Relaxed structures: Fm-3m Pt(100) on C2/c CaGa4O7(110)

12 cells of Pt(100) on 2 of CaGa4O7(110), with [011] along [1-10]; the film is strained by −0.8% and −4.9% in the plane and +4.1% along its normal. The learned potential PET-MAD placed the film on the substrate, for up to three pairs of terminations. DFT then relaxed up to 6 Å on each side of the interface, with the rest of the substrate held and the rest of the film rigid, and the same atoms of each slab alone.

The interface (Ca12Ga48O84Pt72), relaxed in r2SCAN+rVV10:
216
Lattice="-1.6825 7.8005 0 -11.2373 0 0 0 0 48" pbc="T T F"
O -7.974 6.097 7.316
O -2.356 6.097 7.316
Ga -12.091 5.439 7.929
Ga -6.472 5.439 7.929
O -8.658 1.965 8.009
O -3.04 1.965 8.009
O -10.842 6.653 8.252
O -5.224 6.653 8.252
Ca -10.413 0.829 8.429
Ca -4.795 0.829 8.429
Ga -9.123 6.284 8.742
Ga -3.505 6.284 8.742
O -11.997 3.865 8.791
O -6.379 3.865 8.791
Ga -8.107 3.064 9.24
Ga -2.488 3.064 9.24
O -9.206 4.598 9.612
O -3.587 4.598 9.612
O -8.215 7.569 9.667
O -2.596 7.569 9.667
Ga -10.8 3.843 10.26
Ga -5.181 3.843 10.26
O -10.47 2.062 10.424
O -4.851 2.062 10.424
O -7.637 2.489 10.942
O -2.018 2.489 10.942
Ga -7.124 0.732 11.074
Ga -1.506 0.732 11.074
O -11.43 4.8 11.644
O -5.811 4.8 11.644
O -10.452 7.767 11.623
O -4.833 7.767 11.623
Ga -9.933 1.359 12.028
Ga -4.314 1.359 12.028
O -5.973 0.642 12.549
O -0.354 0.642 12.549
Ga -10.573 6.132 12.534
Ga -4.955 6.132 12.534
Ca -7.579 3.85 12.835
Ca -1.96 3.85 12.835
O -8.846 5.765 13.025
O -3.227 5.765 13.025
O -9.348 2.442 13.344
O -3.729 2.442 13.344
Ga -7.764 7.047 13.805
Ga -2.146 7.047 13.805
O -11.655 6.465 13.998
O -6.037 6.465 13.998
O -11.931 3.424 14.711
O -6.312 3.424 14.711
Ga -10.203 2.841 14.904
Ga -4.585 2.841 14.904
O -8.62 7.447 15.365
O -3.001 7.447 15.365
O -9.121 4.124 15.684
O -3.503 4.124 15.684
Ca -10.388 6.039 15.874
Ca -4.77 6.039 15.874
O -10.312 1.446 16.16
O -4.693 1.446 16.16
Ga -7.394 3.757 16.175
Ga -1.775 3.757 16.175
Ga -6.344 0.714 16.695
Ga -0.725 0.714 16.695
O -12.157 5.11 17.048
O -6.538 5.11 17.048
O -7.503 2.123 17.1
O -1.884 2.123 17.1
Ga -9.153 1.384 17.626
Ga -3.534 1.384 17.626
O -10.388 7.409 17.777
O -4.77 7.409 17.777
O -5.897 0.008 18.331
O -0.278 0.008 18.331
Ga -7.132 6.033 18.482
Ga -1.513 6.033 18.482
O -8.782 5.293 19.007
O -3.163 5.293 19.007
O -9.746 2.307 19.059
O -4.128 2.307 19.059
Ga -9.941 6.703 19.413
Ga -4.322 6.703 19.413
Ga -8.891 3.66 19.932
Ga -3.272 3.66 19.932
O -11.591 5.971 19.947
O -5.973 5.971 19.947
Ca -11.515 1.378 20.233
Ca -5.896 1.378 20.233
O -7.163 3.292 20.424
O -1.545 3.292 20.424
O -9.348 7.77 20.742
O -3.729 7.77 20.742
Ga -11.7 4.575 21.204
Ga -6.082 4.575 21.204
O -9.973 3.993 21.396
O -4.354 3.993 21.396
O -10.248 0.952 22.11
O -4.63 0.952 22.11
Ga -8.521 0.369 22.302
Ga -2.902 0.369 22.302
O -6.937 4.974 22.763
O -1.319 4.974 22.763
O -7.439 1.652 23.082
O -1.82 1.652 23.082
Ca -8.706 3.567 23.273
Ca -3.087 3.567 23.273
O -10.277 6.729 23.498
O -4.652 6.739 23.506
Ga -11.333 1.284 23.561
Ga -5.713 1.284 23.563
Ga -11.922 6.032 24.082
Ga -6.312 6.048 24.058
O -10.535 2.659 24.447
O -4.892 2.655 24.422
O -7.475 7.446 24.485
O -1.839 7.444 24.465
Ga -9.132 6.692 24.97
Ga -3.474 6.654 24.951
O -8.673 4.94 25.184
O -3.003 4.906 25.199
O -11.495 5.367 25.735
O -5.806 5.356 25.666
Ga -11.127 3.587 25.875
Ga -5.489 3.568 25.856
O -4.051 7.635 26.33
O -9.847 7.652 26.307
O -7.15 2.858 26.416
O -1.474 2.832 26.592
Ga -8.302 4.262 26.849
Ga -2.649 4.284 26.898
Ga -7.363 1.192 27.232
O -4.277 3.44 27.264
O -9.944 3.489 27.298
Ga -1.685 1.149 27.362
Ca -5.897 6.848 27.468
O -5.641 0.824 27.639
Ca -11.489 6.851 27.696
O -7.511 5.391 28.002
O -1.972 5.447 28.108
O -11.316 0.84 28.206
O -3.119 1.02 28.527
O -8.742 1.232 28.488
Ga -4.676 2.133 28.552
Ga -10.281 2.379 28.776
Pt -7.417 5.331 30.018
Pt -2.171 5.351 30.128
Pt -4.794 5.19 30.194
Pt -0.439 0.231 30.311
Pt -6.181 2.89 30.341
Pt -3.131 0.044 30.381
Pt -5.786 0.177 30.402
Pt -8.282 1.252 30.506
Pt -0.723 3.093 30.578
Pt -9.813 6.389 30.609
Pt -3.429 2.862 30.691
Pt -9.364 3.736 30.687
Pt -11.54 7.45 32.337
Pt -5.578 6.351 32.444
Pt -2.913 6.833 32.453
Pt -4.509 1.124 32.6
Pt -1.815 1.609 32.571
Pt -10.373 2.196 32.591
Pt -2.305 4.29 32.615
Pt -10.937 4.885 32.593
Pt -8.139 5.516 32.565
Pt -7.181 0.308 32.7
Pt -7.67 2.924 32.653
Pt -5.037 3.744 32.68
Pt -2.83 0.051 34.613
Pt -0.168 0.642 34.578
Pt -0.712 3.266 34.645
Pt -6.612 4.627 34.637
Pt -3.928 5.298 34.618
Pt -1.269 5.887 34.6
Pt -9.873 6.495 34.625
Pt -7.166 7.201 34.612
Pt -8.777 1.289 34.653
Pt -6.077 2.002 34.663
Pt -3.383 2.662 34.654
Pt -9.292 3.913 34.656
Pt -7.113 0.357 36.679
Pt -4.444 1.008 36.679
Pt -1.774 1.658 36.679
Pt -10.343 2.308 36.679
Pt -7.674 2.958 36.679
Pt -5.004 3.608 36.679
Pt -2.335 4.258 36.679
Pt -10.904 4.908 36.679
Pt -8.234 5.558 36.679
Pt -5.565 6.208 36.679
Pt -2.896 6.858 36.679
Pt -11.464 7.508 36.679
Pt -2.83 0.03 38.72
Pt -0.161 0.68 38.72
Pt -8.729 1.331 38.72
Pt -6.06 1.981 38.72
Pt -3.391 2.631 38.72
Pt -0.722 3.281 38.72
Pt -9.29 3.931 38.72
Pt -6.621 4.581 38.72
Pt -3.951 5.231 38.72
Pt -1.282 5.881 38.72
Pt -9.851 6.531 38.72
Pt -7.181 7.181 38.72
Pt -7.115 0.356 40.716
Pt -4.446 1.006 40.716
Pt -1.777 1.656 40.716
Pt -10.345 2.306 40.716
Pt -7.676 2.957 40.716
Pt -5.007 3.607 40.716
Pt -2.338 4.257 40.716
Pt -10.906 4.907 40.716
Pt -8.237 5.557 40.716
Pt -5.568 6.207 40.716
Pt -2.899 6.857 40.716
Pt -11.467 7.507 40.716

The strained slab of Fm-3m Pt(100) alone (Pt72), relaxed in r2SCAN+rVV10:
72
Lattice="-1.6825 7.8005 0 -11.2373 0 0 0 0 24" pbc="T T F"
Pt -2.836 0.004 6.927
Pt -0.167 0.654 6.927
Pt -8.734 1.303 6.927
Pt -6.066 1.956 6.927
Pt -3.396 2.604 6.927
Pt -0.727 3.255 6.926
Pt -9.295 3.903 6.926
Pt -6.627 4.556 6.926
Pt -3.957 5.204 6.927
Pt -1.289 5.855 6.926
Pt -9.856 6.503 6.927
Pt -7.188 7.156 6.926
Pt -7.12 0.328 8.93
Pt -4.451 0.978 8.93
Pt -1.782 1.628 8.93
Pt -10.35 2.278 8.93
Pt -7.681 2.928 8.93
Pt -5.012 3.579 8.93
Pt -2.343 4.228 8.93
Pt -10.911 4.878 8.93
Pt -8.242 5.528 8.93
Pt -5.573 6.179 8.93
Pt -2.904 6.828 8.93
Pt -11.472 7.478 8.93
Pt -2.837 0.001 10.969
Pt -0.168 0.651 10.969
Pt -8.736 1.301 10.969
Pt -6.066 1.951 10.969
Pt -3.397 2.601 10.969
Pt -0.728 3.251 10.969
Pt -9.296 3.901 10.969
Pt -6.627 4.552 10.969
Pt -3.958 5.201 10.969
Pt -1.289 5.851 10.969
Pt -9.857 6.501 10.969
Pt -7.188 7.152 10.969
Pt -7.121 0.325 13.016
Pt -4.452 0.975 13.016
Pt -1.782 1.625 13.016
Pt -10.351 2.275 13.016
Pt -7.682 2.925 13.016
Pt -5.013 3.575 13.016
Pt -2.343 4.225 13.016
Pt -10.912 4.875 13.016
Pt -8.242 5.525 13.016
Pt -5.573 6.175 13.016
Pt -2.904 6.825 13.016
Pt -11.472 7.475 13.016
Pt -0.169 0.648 15.057
Pt -8.737 1.298 15.057
Pt -6.068 1.948 15.057
Pt -3.399 2.598 15.057
Pt -0.73 3.248 15.057
Pt -9.298 3.898 15.057
Pt -6.629 4.548 15.057
Pt -3.959 5.198 15.057
Pt -1.29 5.848 15.057
Pt -9.859 6.498 15.057
Pt -7.189 7.148 15.057
Pt -4.52 7.798 15.057
Pt -7.123 0.323 17.053
Pt -4.454 0.973 17.053
Pt -1.785 1.623 17.053
Pt -10.353 2.274 17.053
Pt -7.684 2.924 17.053
Pt -5.015 3.574 17.053
Pt -2.346 4.224 17.053
Pt -10.914 4.874 17.053
Pt -8.245 5.524 17.053
Pt -5.576 6.174 17.053
Pt -2.906 6.824 17.053
Pt -11.475 7.474 17.053
